Relaxed structures from a DFT study of these cases:
- a 2-atom Ni cluster on bare β-Mo2N(001)
- a single Ni adatom on bare β-Mo2N(001)
- a 3-atom Ni cluster on bare β-Mo2N(001)
- a 4-atom Ni cluster on bare β-Mo2N(001)
- a 5-atom Ni cluster on bare β-Mo2N(001)
- a 6-atom Ni cluster on bare β-Mo2N(001)

They can include metastable forms and reference structures, such as a clean host or a free molecule. Learned potentials proposed many of the starting structures, and made any amorphous part.

A slab (Mo64N32Ni5), relaxed in PBEsol with the first 48 atoms held:
101
Lattice="12.0144 0 0 0 12.0144 0 0 0 24.9" pbc="T T F"
Mo 3.004 0 2
Mo 9.011 0 2
Mo 0 3.004 2
Mo 6.007 3.004 2
Mo 3.004 6.007 2
Mo 9.011 6.007 2
Mo 0 9.011 2
Mo 6.007 9.011 2
N 4.505 1.502 2.11
N 10.513 1.502 2.11
N 1.502 4.505 2.11
N 7.509 4.505 2.11
N 4.505 7.509 2.11
N 10.513 7.509 2.11
N 1.502 10.513 2.11
N 7.509 10.513 2.11
Mo 0 0 2.221
Mo 6.007 0 2.221
Mo 3.004 3.004 2.221
Mo 9.011 3.004 2.221
Mo 0 6.007 2.221
Mo 6.007 6.007 2.221
Mo 3.004 9.011 2.221
Mo 9.011 9.011 2.221
Mo 1.502 1.502 3.975
Mo 7.509 1.502 3.975
Mo 4.505 4.505 3.975
Mo 10.513 4.505 3.975
Mo 1.502 7.509 3.975
Mo 7.509 7.509 3.975
Mo 4.505 10.513 3.975
Mo 10.513 10.513 3.975
N 3.004 0 4.085
N 9.011 0 4.085
N 0 3.004 4.085
N 6.007 3.004 4.085
N 3.004 6.007 4.085
N 9.011 6.007 4.085
N 0 9.011 4.085
N 6.007 9.011 4.085
Mo 4.505 1.502 4.196
Mo 10.513 1.502 4.196
Mo 1.502 4.505 4.196
Mo 7.509 4.505 4.196
Mo 4.505 7.509 4.196
Mo 10.513 7.509 4.196
Mo 1.502 10.513 4.196
Mo 7.509 10.513 4.196
N 1.508 1.502 6.05
N 7.512 1.501 6.086
Mo 9.018 3 6.106
N 4.503 4.512 6.056
N 10.521 4.517 6.051
Mo 5.98 6.03 6.118
N 1.504 7.508 6.051
N 7.512 7.513 6.053
Mo 2.996 9.008 6.134
N 4.495 10.511 6.051
N 10.521 10.511 6.057
Mo 0.01 11.996 6.148
Mo 5.992 11.992 6.129
Mo 0.034 3.025 6.24
Mo 3.006 3.014 6.155
Mo 5.972 2.977 6.235
Mo 9.058 6.048 6.236
Mo 12.013 6.01 6.159
Mo 0.037 9.024 6.247
Mo 5.987 8.999 6.247
Mo 9.01 9.014 6.155
Mo 2.972 11.989 6.246
Mo 3.005 6.02 6.258
Mo 9.018 12.004 6.29
Mo 1.519 4.511 7.943
Mo 4.503 7.521 7.938
Mo 1.511 10.512 7.942
Mo 1.484 1.503 8.02
Mo 4.461 1.524 7.994
Mo 10.61 1.547 7.997
Mo 10.601 4.606 8.05
Mo 1.521 7.527 8.021
Mo 7.54 7.469 8.045
Mo 10.527 7.526 7.992
Mo 4.466 10.467 8.018
Mo 7.51 10.463 8.002
Mo 10.523 10.506 8.048
Mo 7.242 1.325 8.091
N 9.207 3.076 8.135
Mo 4.543 4.458 8.051
Mo 7.512 4.577 8.071
N 5.934 6.071 8.234
N 2.961 3.013 8.297
N 0.092 6.057 8.316
N 2.985 9.003 8.328
N 9.015 9.01 8.275
N 5.874 11.899 8.297
N 0.065 11.971 8.302
Ni 9.023 0.173 9.183
Ni 6.108 3.007 9.417
Ni 9.055 6.018 9.42
Ni 8.532 2.545 9.733
Ni 7.563 4.578 10.409

A slab (Mo64N32Ni5, net moment 0.7 μB), relaxed in PBEsol with the first 48 atoms held:
101
Lattice="12.0144 0 0 0 12.0144 0 0 0 24.9" pbc="T T F"
Mo 3.004 0 2
Mo 9.011 0 2
Mo 0 3.004 2
Mo 6.007 3.004 2
Mo 3.004 6.007 2
Mo 9.011 6.007 2
Mo 0 9.011 2
Mo 6.007 9.011 2
N 4.505 1.502 2.11
N 10.513 1.502 2.11
N 1.502 4.505 2.11
N 7.509 4.505 2.11
N 4.505 7.509 2.11
N 10.513 7.509 2.11
N 1.502 10.513 2.11
N 7.509 10.513 2.11
Mo 0 0 2.221
Mo 6.007 0 2.221
Mo 3.004 3.004 2.221
Mo 9.011 3.004 2.221
Mo 0 6.007 2.221
Mo 6.007 6.007 2.221
Mo 3.004 9.011 2.221
Mo 9.011 9.011 2.221
Mo 1.502 1.502 3.975
Mo 7.509 1.502 3.975
Mo 4.505 4.505 3.975
Mo 10.513 4.505 3.975
Mo 1.502 7.509 3.975
Mo 7.509 7.509 3.975
Mo 4.505 10.513 3.975
Mo 10.513 10.513 3.975
N 3.004 0 4.085
N 9.011 0 4.085
N 0 3.004 4.085
N 6.007 3.004 4.085
N 3.004 6.007 4.085
N 9.011 6.007 4.085
N 0 9.011 4.085
N 6.007 9.011 4.085
Mo 4.505 1.502 4.196
Mo 10.513 1.502 4.196
Mo 1.502 4.505 4.196
Mo 7.509 4.505 4.196
Mo 4.505 7.509 4.196
Mo 10.513 7.509 4.196
Mo 1.502 10.513 4.196
Mo 7.509 10.513 4.196
N 1.494 1.505 6.071
N 7.5 1.508 6.052
Mo 8.994 3.023 6.141
N 4.513 4.495 6.052
N 10.507 4.516 6.052
Mo 6.027 5.99 6.141
N 1.508 7.507 6.063
N 7.52 7.503 6.052
N 4.509 10.504 6.071
N 10.511 10.518 6.063
Mo 11.984 0.029 6.157
Mo 3.057 0.053 6.246
Mo 2.997 2.996 6.162
Mo 0.007 6.017 6.162
Mo 11.952 8.947 6.243
Mo 3.032 8.98 6.157
Mo 9.021 9.017 6.162
Mo 6 12.008 6.162
Mo 8.981 0.007 6.254
Mo 6.019 3.015 6.257
Mo 12.01 3.037 6.257
Mo 3.012 5.977 6.255
Mo 9 5.996 6.256
Mo 6.041 9.005 6.257
Mo 1.501 10.513 7.754
Mo 10.45 1.565 7.938
Mo 7.508 4.504 7.939
Mo 4.57 7.446 7.938
Mo 4.478 1.473 8.021
Mo 7.5 1.504 8.023
Mo 1.499 4.507 7.952
Mo 4.508 4.495 8.023
Mo 10.5 4.511 8.024
Mo 7.514 7.496 8.024
Mo 10.547 7.543 8.029
Mo 7.511 10.509 7.952
Mo 1.514 1.535 8.073
Mo 1.494 7.485 8.065
Mo 4.539 10.524 8.073
Mo 10.489 10.504 8.065
N 6.049 0.005 8.308
N 11.838 0.162 8.323
N 3.01 3.044 8.309
N 8.966 3.044 8.328
N 6.049 5.961 8.328
N 12.004 5.962 8.302
N 3.166 8.833 8.323
N 8.967 8.999 8.302
Ni 0.041 9.051 9.394
Ni 2.946 11.956 9.358
Ni 2.429 9.637 9.813
Ni 0.627 11.44 9.814
Ni 0.808 9.818 11.38

A slab (Mo64N32Ni5, net moment 0.8 μB), relaxed in PBEsol with the first 48 atoms held:
101
Lattice="12.0144 0 0 0 12.0144 0 0 0 24.9" pbc="T T F"
Mo 3.004 0 2
Mo 9.011 0 2
Mo 0 3.004 2
Mo 6.007 3.004 2
Mo 3.004 6.007 2
Mo 9.011 6.007 2
Mo 0 9.011 2
Mo 6.007 9.011 2
N 4.505 1.502 2.11
N 10.513 1.502 2.11
N 1.502 4.505 2.11
N 7.509 4.505 2.11
N 4.505 7.509 2.11
N 10.513 7.509 2.11
N 1.502 10.513 2.11
N 7.509 10.513 2.11
Mo 0 0 2.221
Mo 6.007 0 2.221
Mo 3.004 3.004 2.221
Mo 9.011 3.004 2.221
Mo 0 6.007 2.221
Mo 6.007 6.007 2.221
Mo 3.004 9.011 2.221
Mo 9.011 9.011 2.221
Mo 1.502 1.502 3.975
Mo 7.509 1.502 3.975
Mo 4.505 4.505 3.975
Mo 10.513 4.505 3.975
Mo 1.502 7.509 3.975
Mo 7.509 7.509 3.975
Mo 4.505 10.513 3.975
Mo 10.513 10.513 3.975
N 3.004 0 4.085
N 9.011 0 4.085
N 0 3.004 4.085
N 6.007 3.004 4.085
N 3.004 6.007 4.085
N 9.011 6.007 4.085
N 0 9.011 4.085
N 6.007 9.011 4.085
Mo 4.505 1.502 4.196
Mo 10.513 1.502 4.196
Mo 1.502 4.505 4.196
Mo 7.509 4.505 4.196
Mo 4.505 7.509 4.196
Mo 10.513 7.509 4.196
Mo 1.502 10.513 4.196
Mo 7.509 10.513 4.196
Mo 0.036 5.971 5.984
Mo 5.963 0.044 6.139
N 1.503 1.49 6.056
N 7.501 1.515 6.058
Mo 3.013 2.993 6.137
N 4.516 4.504 6.056
N 10.518 4.497 6.066
N 1.51 7.504 6.066
N 7.512 7.516 6.084
Mo 9.005 9.017 6.138
N 4.492 10.521 6.058
N 10.505 10.509 6.084
Mo 9.009 3.018 6.173
Mo 6.025 6.014 6.176
Mo 8.973 5.967 6.241
Mo 0.04 9.048 6.241
Mo 2.989 9.012 6.173
Mo 12.007 11.996 6.176
Mo 3.004 0.016 6.258
Mo 9.005 0.026 6.26
Mo 0.002 2.978 6.257
Mo 5.99 3.003 6.257
Mo 3.029 6.005 6.257
Mo 5.98 9.016 6.26
Mo 4.486 1.521 7.947
Mo 10.503 1.484 7.95
Mo 1.533 4.474 7.912
Mo 4.524 7.519 7.949
Mo 7.4 10.622 7.912
Mo 1.502 1.505 8.026
Mo 7.494 1.518 8.025
Mo 4.502 4.505 8.026
Mo 7.567 4.58 8.02
N 0.105 5.904 8.04
Mo 10.611 7.41 7.963
Mo 1.427 10.454 8.019
Mo 4.49 10.527 8.026
Mo 10.433 4.461 8.072
Mo 7.504 7.437 8.087
Mo 1.546 7.588 8.071
Mo 10.585 10.518 8.087
N 8.766 9.255 8.193
N 0.018 0.046 8.334
N 5.925 0.082 8.344
N 3.022 2.985 8.323
N 8.986 2.955 8.331
N 5.961 5.989 8.333
N 3.052 9.036 8.331
Ni 9.235 6.151 9.582
Ni 11.869 8.785 9.581
Ni 9.423 8.595 9.72
Ni 11.786 6.226 9.806
Ni 10.584 7.444 11.216

A slab (Mo64N32Ni5, net moment 1.2 μB), relaxed in r2SCAN+rVV10 with the first 48 atoms held:
101
Lattice="12.0144 0 0 0 12.0144 0 0 0 24.9" pbc="T T F"
Mo 3.004 0 2
Mo 9.011 0 2
Mo 0 3.004 2
Mo 6.007 3.004 2
Mo 3.004 6.007 2
Mo 9.011 6.007 2
Mo 0 9.011 2
Mo 6.007 9.011 2
N 4.505 1.502 2.11
N 10.513 1.502 2.11
N 1.502 4.505 2.11
N 7.509 4.505 2.11
N 4.505 7.509 2.11
N 10.513 7.509 2.11
N 1.502 10.513 2.11
N 7.509 10.513 2.11
Mo 0 0 2.221
Mo 6.007 0 2.221
Mo 3.004 3.004 2.221
Mo 9.011 3.004 2.221
Mo 0 6.007 2.221
Mo 6.007 6.007 2.221
Mo 3.004 9.011 2.221
Mo 9.011 9.011 2.221
Mo 1.502 1.502 3.975
Mo 7.509 1.502 3.975
Mo 4.505 4.505 3.975
Mo 10.513 4.505 3.975
Mo 1.502 7.509 3.975
Mo 7.509 7.509 3.975
Mo 4.505 10.513 3.975
Mo 10.513 10.513 3.975
N 3.004 0 4.085
N 9.011 0 4.085
N 0 3.004 4.085
N 6.007 3.004 4.085
N 3.004 6.007 4.085
N 9.011 6.007 4.085
N 0 9.011 4.085
N 6.007 9.011 4.085
Mo 4.505 1.502 4.196
Mo 10.513 1.502 4.196
Mo 1.502 4.505 4.196
Mo 7.509 4.505 4.196
Mo 4.505 7.509 4.196
Mo 10.513 7.509 4.196
Mo 1.502 10.513 4.196
Mo 7.509 10.513 4.196
N 1.51 1.503 6.064
N 7.517 1.508 6.099
Mo 9.019 3.003 6.053
N 4.502 4.514 6.069
N 10.515 4.512 6.064
Mo 5.977 6.031 6.121
N 1.495 7.503 6.07
N 7.515 7.511 6.066
N 4.498 10.514 6.068
N 10.517 10.511 6.072
Mo 6.001 12.003 6.146
Mo 3.009 3.02 6.174
Mo 11.998 6 6.187
Mo 2.995 9.011 6.154
Mo 9.011 9.01 6.174
Mo 0.013 11.993 6.16
Mo 0.04 3.03 6.267
Mo 5.967 2.971 6.268
Mo 3.003 6.026 6.288
Mo 9.065 6.057 6.267
Mo 0.042 9.029 6.278
Mo 5.98 8.994 6.275
Mo 2.965 11.983 6.278
Mo 9.014 12 6.318
Mo 1.465 1.507 8.048
Mo 4.46 1.526 8.022
Mo 10.581 1.551 8.012
Mo 1.519 4.509 7.966
Mo 4.505 7.52 7.956
Mo 10.526 7.528 8.019
Mo 1.508 10.517 7.964
Mo 4.464 10.463 8.048
Mo 7.51 10.458 8.026
Mo 7.25 1.316 8.118
N 9.152 3.072 8.099
Mo 4.55 4.444 8.081
Mo 7.525 4.555 8.098
Mo 10.61 4.605 8.082
Mo 1.523 7.53 8.052
Mo 7.536 7.48 8.07
Mo 10.517 10.509 8.076
N 5.933 6.072 8.249
N 2.954 3.007 8.34
N 9.017 9.008 8.321
N 5.871 11.893 8.34
N 0.053 11.973 8.337
N 0.098 6.061 8.372
N 2.981 9.004 8.378
Ni 9.023 0.172 9.239
Ni 9.043 6 9.444
Ni 6.125 3.007 9.455
Ni 8.568 2.534 9.796
Ni 7.593 4.534 10.476

A slab (Mo64N32Ni5), relaxed in RPBE with the first 48 atoms held:
101
Lattice="12.0144 0 0 0 12.0144 0 0 0 24.9" pbc="T T F"
Mo 3.004 0 2
Mo 9.011 0 2
Mo 0 3.004 2
Mo 6.007 3.004 2
Mo 3.004 6.007 2
Mo 9.011 6.007 2
Mo 0 9.011 2
Mo 6.007 9.011 2
N 4.505 1.502 2.11
N 10.513 1.502 2.11
N 1.502 4.505 2.11
N 7.509 4.505 2.11
N 4.505 7.509 2.11
N 10.513 7.509 2.11
N 1.502 10.513 2.11
N 7.509 10.513 2.11
Mo 0 0 2.221
Mo 6.007 0 2.221
Mo 3.004 3.004 2.221
Mo 9.011 3.004 2.221
Mo 0 6.007 2.221
Mo 6.007 6.007 2.221
Mo 3.004 9.011 2.221
Mo 9.011 9.011 2.221
Mo 1.502 1.502 3.975
Mo 7.509 1.502 3.975
Mo 4.505 4.505 3.975
Mo 10.513 4.505 3.975
Mo 1.502 7.509 3.975
Mo 7.509 7.509 3.975
Mo 4.505 10.513 3.975
Mo 10.513 10.513 3.975
N 3.004 0 4.085
N 9.011 0 4.085
N 0 3.004 4.085
N 6.007 3.004 4.085
N 3.004 6.007 4.085
N 9.011 6.007 4.085
N 0 9.011 4.085
N 6.007 9.011 4.085
Mo 4.505 1.502 4.196
Mo 10.513 1.502 4.196
Mo 1.502 4.505 4.196
Mo 7.509 4.505 4.196
Mo 4.505 7.509 4.196
Mo 10.513 7.509 4.196
Mo 1.502 10.513 4.196
Mo 7.509 10.513 4.196
N 1.508 1.5 6.114
N 7.512 1.505 6.143
N 4.504 4.511 6.126
N 10.516 4.51 6.113
N 1.498 7.504 6.115
N 7.51 7.509 6.123
N 4.495 10.511 6.114
N 10.518 10.51 6.132
Mo 3.014 3.011 6.246
Mo 9.02 3.004 6.183
Mo 5.99 6.022 6.228
Mo 12.006 6.001 6.246
Mo 2.994 9.009 6.224
Mo 9.008 9.011 6.246
Mo 0.01 11.994 6.236
Mo 6.003 12.008 6.222
Mo 0.028 3.017 6.324
Mo 5.975 2.977 6.316
Mo 3 6.019 6.344
Mo 9.042 6.035 6.317
Mo 0.031 9.025 6.33
Mo 5.983 8.996 6.329
Mo 2.972 11.988 6.33
Mo 9.015 12.004 6.332
Mo 1.469 1.513 8.12
Mo 4.507 1.53 8.109
Mo 10.54 1.496 8.12
Mo 1.511 4.507 8.06
Mo 1.516 7.533 8.122
Mo 4.499 7.526 8.058
Mo 10.515 7.51 8.111
Mo 1.506 10.512 8.06
Mo 4.487 10.481 8.117
Mo 7.541 10.51 8.112
Mo 7.367 1.355 8.203
Mo 4.548 4.446 8.163
Mo 7.499 4.555 8.244
Mo 10.558 4.584 8.154
Mo 7.555 7.465 8.156
Mo 10.491 10.549 8.164
N 9.127 3.026 8.275
N 2.959 3.003 8.444
N 5.927 6.08 8.391
N 9.02 9.012 8.419
N 5.918 11.928 8.432
N 0.078 6.04 8.457
N 2.99 9.017 8.483
N 0.057 11.978 8.454
Ni 9.01 0.16 9.635
Ni 6.075 2.966 9.654
Ni 9.053 6.002 9.668
Ni 8.562 2.619 10.013
Ni 7.447 4.631 10.683

A slab (Mo64N32Ni5, net moment 5.1 μB), relaxed in r2SCAN+rVV10 with the first 48 atoms held:
101
Lattice="12.0144 0 0 0 12.0144 0 0 0 24.9" pbc="T T F"
Mo 3.004 0 2
Mo 9.011 0 2
Mo 0 3.004 2
Mo 6.007 3.004 2
Mo 3.004 6.007 2
Mo 9.011 6.007 2
Mo 0 9.011 2
Mo 6.007 9.011 2
N 4.505 1.502 2.11
N 10.513 1.502 2.11
N 1.502 4.505 2.11
N 7.509 4.505 2.11
N 4.505 7.509 2.11
N 10.513 7.509 2.11
N 1.502 10.513 2.11
N 7.509 10.513 2.11
Mo 0 0 2.221
Mo 6.007 0 2.221
Mo 3.004 3.004 2.221
Mo 9.011 3.004 2.221
Mo 0 6.007 2.221
Mo 6.007 6.007 2.221
Mo 3.004 9.011 2.221
Mo 9.011 9.011 2.221
Mo 1.502 1.502 3.975
Mo 7.509 1.502 3.975
Mo 4.505 4.505 3.975
Mo 10.513 4.505 3.975
Mo 1.502 7.509 3.975
Mo 7.509 7.509 3.975
Mo 4.505 10.513 3.975
Mo 10.513 10.513 3.975
N 3.004 0 4.085
N 9.011 0 4.085
N 0 3.004 4.085
N 6.007 3.004 4.085
N 3.004 6.007 4.085
N 9.011 6.007 4.085
N 0 9.011 4.085
N 6.007 9.011 4.085
Mo 4.505 1.502 4.196
Mo 10.513 1.502 4.196
Mo 1.502 4.505 4.196
Mo 7.509 4.505 4.196
Mo 4.505 7.509 4.196
Mo 10.513 7.509 4.196
Mo 1.502 10.513 4.196
Mo 7.509 10.513 4.196
N 1.494 1.501 6.087
N 7.499 1.51 6.065
N 4.513 4.495 6.065
N 10.507 4.518 6.064
N 1.505 7.509 6.078
N 7.521 7.503 6.064
N 4.505 10.505 6.087
N 10.513 10.516 6.078
Mo 11.984 0.025 6.174
Mo 2.997 2.994 6.177
Mo 8.993 3.024 6.155
Mo 0.008 6.016 6.173
Mo 6.028 5.989 6.155
Mo 3.028 8.98 6.174
Mo 9.02 9.018 6.173
Mo 5.998 12.008 6.177
Mo 8.977 0.006 6.282
Mo 3.061 0.057 6.277
Mo 6.022 3.019 6.291
Mo 12.005 3.031 6.286
Mo 3.009 5.973 6.282
Mo 8.99 5.986 6.285
Mo 11.942 8.939 6.292
Mo 6.035 9.002 6.286
Mo 1.513 10.524 7.804
Mo 4.476 1.472 8.043
Mo 10.458 1.558 7.956
Mo 1.5 4.502 7.97
Mo 7.509 4.505 7.962
Mo 4.562 7.454 7.956
Mo 7.504 7.501 8.05
Mo 7.505 10.51 7.97
Mo 1.515 1.534 8.103
Mo 7.505 1.5 8.051
Mo 4.502 4.502 8.052
Mo 10.504 4.501 8.05
Mo 1.502 7.463 8.098
Mo 10.544 7.541 8.061
Mo 4.537 10.526 8.103
Mo 10.467 10.514 8.098
N 6.049 0.008 8.348
N 3.012 3.045 8.348
N 12.003 5.953 8.334
N 8.957 8.999 8.334
N 11.849 0.149 8.372
N 8.969 3.038 8.368
N 6.041 5.965 8.368
N 3.153 8.845 8.371
Ni 0.033 9.044 9.383
Ni 2.944 11.955 9.4
Ni 2.401 9.64 9.881
Ni 0.629 11.412 9.882
Ni 0.712 9.722 11.417

A slab (Mo64N32Ni5, net moment 1.1 μB), relaxed in RPBE with the first 48 atoms held:
101
Lattice="12.0144 0 0 0 12.0144 0 0 0 24.9" pbc="T T F"
Mo 3.004 0 2
Mo 9.011 0 2
Mo 0 3.004 2
Mo 6.007 3.004 2
Mo 3.004 6.007 2
Mo 9.011 6.007 2
Mo 0 9.011 2
Mo 6.007 9.011 2
N 4.505 1.502 2.11
N 10.513 1.502 2.11
N 1.502 4.505 2.11
N 7.509 4.505 2.11
N 4.505 7.509 2.11
N 10.513 7.509 2.11
N 1.502 10.513 2.11
N 7.509 10.513 2.11
Mo 0 0 2.221
Mo 6.007 0 2.221
Mo 3.004 3.004 2.221
Mo 9.011 3.004 2.221
Mo 0 6.007 2.221
Mo 6.007 6.007 2.221
Mo 3.004 9.011 2.221
Mo 9.011 9.011 2.221
Mo 1.502 1.502 3.975
Mo 7.509 1.502 3.975
Mo 4.505 4.505 3.975
Mo 10.513 4.505 3.975
Mo 1.502 7.509 3.975
Mo 7.509 7.509 3.975
Mo 4.505 10.513 3.975
Mo 10.513 10.513 3.975
N 3.004 0 4.085
N 9.011 0 4.085
N 0 3.004 4.085
N 6.007 3.004 4.085
N 3.004 6.007 4.085
N 9.011 6.007 4.085
N 0 9.011 4.085
N 6.007 9.011 4.085
Mo 4.505 1.502 4.196
Mo 10.513 1.502 4.196
Mo 1.502 4.505 4.196
Mo 7.509 4.505 4.196
Mo 4.505 7.509 4.196
Mo 10.513 7.509 4.196
Mo 1.502 10.513 4.196
Mo 7.509 10.513 4.196
N 1.496 1.499 6.14
N 7.501 1.505 6.12
N 4.508 4.498 6.121
N 10.511 4.514 6.12
N 1.506 7.511 6.129
N 7.518 7.507 6.12
N 4.503 10.507 6.14
N 10.515 10.516 6.129
Mo 12.001 0.009 6.238
Mo 9.002 3.016 6.234
Mo 6.02 5.998 6.234
Mo 3.013 8.997 6.238
Mo 3.042 0.038 6.323
Mo 8.989 0.006 6.344
Mo 2.994 2.992 6.253
Mo 6.024 3.021 6.335
Mo 12.01 3.027 6.346
Mo 0.011 6.021 6.252
Mo 3.01 5.985 6.344
Mo 8.993 5.99 6.336
Mo 6.031 9.006 6.346
Mo 9.024 9.021 6.251
Mo 11.97 8.966 6.32
Mo 5.996 12.004 6.253
Mo 1.501 10.512 8
Mo 4.471 1.467 8.134
Mo 7.505 1.509 8.127
Mo 10.477 1.538 8.054
Mo 1.499 4.506 8.067
Mo 4.512 4.503 8.127
Mo 7.509 4.505 8.058
Mo 10.496 4.504 8.128
Mo 4.541 7.473 8.054
Mo 7.508 7.492 8.128
Mo 10.551 7.547 8.142
Mo 7.51 10.509 8.066
Mo 1.55 1.515 8.184
Mo 1.46 7.505 8.176
Mo 10.509 10.47 8.176
Mo 4.519 10.561 8.184
N 6.057 0.012 8.46
N 11.892 0.114 8.458
N 8.979 3.03 8.483
N 3.016 3.053 8.46
N 6.035 5.976 8.483
N 12 5.956 8.451
N 3.117 8.889 8.459
N 8.96 8.996 8.451
Ni 0.012 9.022 9.701
Ni 2.97 11.981 9.665
Ni 2.443 9.596 10.091
Ni 0.585 11.454 10.091
Ni 0.832 9.842 11.739

A slab (Mo64N32Ni6), relaxed in PBEsol with the first 48 atoms held:
102
Lattice="12.0144 0 0 0 12.0144 0 0 0 24.9" pbc="T T F"
Mo 3.004 0 2
Mo 9.011 0 2
Mo 0 3.004 2
Mo 6.007 3.004 2
Mo 3.004 6.007 2
Mo 9.011 6.007 2
Mo 0 9.011 2
Mo 6.007 9.011 2
N 4.505 1.502 2.11
N 10.513 1.502 2.11
N 1.502 4.505 2.11
N 7.509 4.505 2.11
N 4.505 7.509 2.11
N 10.513 7.509 2.11
N 1.502 10.513 2.11
N 7.509 10.513 2.11
Mo 0 0 2.221
Mo 6.007 0 2.221
Mo 3.004 3.004 2.221
Mo 9.011 3.004 2.221
Mo 0 6.007 2.221
Mo 6.007 6.007 2.221
Mo 3.004 9.011 2.221
Mo 9.011 9.011 2.221
Mo 1.502 1.502 3.975
Mo 7.509 1.502 3.975
Mo 4.505 4.505 3.975
Mo 10.513 4.505 3.975
Mo 1.502 7.509 3.975
Mo 7.509 7.509 3.975
Mo 4.505 10.513 3.975
Mo 10.513 10.513 3.975
N 3.004 0 4.085
N 9.011 0 4.085
N 0 3.004 4.085
N 6.007 3.004 4.085
N 3.004 6.007 4.085
N 9.011 6.007 4.085
N 0 9.011 4.085
N 6.007 9.011 4.085
Mo 4.505 1.502 4.196
Mo 10.513 1.502 4.196
Mo 1.502 4.505 4.196
Mo 7.509 4.505 4.196
Mo 4.505 7.509 4.196
Mo 10.513 7.509 4.196
Mo 1.502 10.513 4.196
Mo 7.509 10.513 4.196
Mo 5.974 6.04 5.904
N 1.509 1.494 6.048
N 10.521 10.505 6.048
N 7.531 1.497 6.077
N 4.506 4.498 6.062
N 10.517 4.484 6.077
N 1.497 7.509 6.064
N 7.517 7.509 6.062
Mo 2.963 9.051 6.137
N 4.505 10.518 6.064
Mo 0.019 11.996 6.129
Mo 6.017 0.003 6.167
Mo 5.966 2.935 6.233
Mo 3.007 2.999 6.159
Mo 9.047 2.967 6.193
Mo 2.951 5.959 6.22
Mo 9.08 6.049 6.232
Mo 12.012 5.998 6.167
Mo 9.015 9.007 6.159
Mo 6.056 9.063 6.22
Mo 9.044 0.004 6.257
Mo 12.011 2.971 6.257
Mo 0.026 9.028 6.253
Mo 2.987 11.989 6.253
Mo 7.454 4.564 7.916
N 6 6.018 7.907
Mo 10.575 1.44 7.962
Mo 1.504 1.48 8.018
Mo 4.556 1.524 8.028
Mo 1.536 4.549 8.016
Mo 4.485 7.531 8.007
Mo 10.489 7.458 8.028
Mo 1.507 10.507 7.955
Mo 7.465 10.477 8.016
Mo 10.535 10.51 8.018
Mo 7.458 1.5 8.079
Mo 4.393 4.421 8.093
Mo 10.512 4.556 8.079
Mo 1.589 7.451 8.053
Mo 7.594 7.619 8.092
Mo 4.564 10.425 8.053
N 9.182 2.833 8.344
N 2.941 2.933 8.311
N 0.027 6.021 8.299
N 2.954 9.061 8.281
N 9.081 9.074 8.311
N 0.04 11.974 8.327
N 5.994 11.986 8.3
Ni 6.069 3.218 9.428
Ni 8.796 5.944 9.435
Ni 3.346 6.057 9.53
Ni 5.959 8.667 9.532
Ni 6.037 5.968 9.732
Ni 8.415 3.597 9.826

A slab (Mo64N32Ni6, net moment 0.9 μB), relaxed in PBEsol with the first 48 atoms held:
102
Lattice="12.0144 0 0 0 12.0144 0 0 0 24.9" pbc="T T F"
Mo 3.004 0 2
Mo 9.011 0 2
Mo 0 3.004 2
Mo 6.007 3.004 2
Mo 3.004 6.007 2
Mo 9.011 6.007 2
Mo 0 9.011 2
Mo 6.007 9.011 2
N 4.505 1.502 2.11
N 10.513 1.502 2.11
N 1.502 4.505 2.11
N 7.509 4.505 2.11
N 4.505 7.509 2.11
N 10.513 7.509 2.11
N 1.502 10.513 2.11
N 7.509 10.513 2.11
Mo 0 0 2.221
Mo 6.007 0 2.221
Mo 3.004 3.004 2.221
Mo 9.011 3.004 2.221
Mo 0 6.007 2.221
Mo 6.007 6.007 2.221
Mo 3.004 9.011 2.221
Mo 9.011 9.011 2.221
Mo 1.502 1.502 3.975
Mo 7.509 1.502 3.975
Mo 4.505 4.505 3.975
Mo 10.513 4.505 3.975
Mo 1.502 7.509 3.975
Mo 7.509 7.509 3.975
Mo 4.505 10.513 3.975
Mo 10.513 10.513 3.975
N 3.004 0 4.085
N 9.011 0 4.085
N 0 3.004 4.085
N 6.007 3.004 4.085
N 3.004 6.007 4.085
N 9.011 6.007 4.085
N 0 9.011 4.085
N 6.007 9.011 4.085
Mo 4.505 1.502 4.196
Mo 10.513 1.502 4.196
Mo 1.502 4.505 4.196
Mo 7.509 4.505 4.196
Mo 4.505 7.509 4.196
Mo 10.513 7.509 4.196
Mo 1.502 10.513 4.196
Mo 7.509 10.513 4.196
N 1.513 1.494 6.055
N 7.519 1.498 6.067
N 4.5 4.509 6.066
N 10.512 4.5 6.056
Mo 5.979 6.022 6.097
Mo 12.011 5.993 6.148
N 1.49 7.522 6.05
N 7.515 7.514 6.061
Mo 2.985 9.037 6.146
N 4.504 10.526 6.054
N 10.514 10.502 6.055
Mo 0.013 12.005 6.14
Mo 6.013 0.01 6.165
Mo 5.944 2.94 6.23
Mo 0.03 2.989 6.248
Mo 3.013 3.003 6.162
Mo 9.051 2.96 6.154
Mo 2.973 6.017 6.246
Mo 9.023 8.992 6.219
Mo 9.065 6.07 6.279
Mo 0.024 9.046 6.254
Mo 6 9.041 6.251
Mo 2.997 12.007 6.262
Mo 9.027 11.999 6.255
Mo 7.496 4.439 7.816
Mo 1.517 4.518 7.95
Mo 4.436 7.556 7.924
Mo 1.513 10.529 7.944
Mo 1.51 1.511 8.029
Mo 4.537 1.527 8.026
Mo 10.547 1.482 7.952
Mo 1.49 7.516 8.021
Mo 10.55 7.544 8.024
Mo 4.496 10.51 8.029
Mo 7.516 10.519 7.978
Mo 10.551 10.559 8.036
Mo 7.481 1.479 8.07
Mo 4.466 4.463 8.068
Mo 10.592 4.478 8.056
Mo 7.333 7.511 8.081
N 0.049 0.006 8.318
N 2.959 2.99 8.318
N 0.053 6.01 8.293
N 5.831 6.103 8.254
N 2.962 9.046 8.321
N 5.984 11.978 8.307
N 9.111 2.891 8.36
N 9.06 9.16 8.384
Ni 9.029 5.963 9.163
Ni 6.1 3.115 9.409
Ni 6.595 5.477 9.839
Ni 8.42 3.793 9.91
Ni 8.76 8.133 9.908
Ni 8.241 6.182 11.224
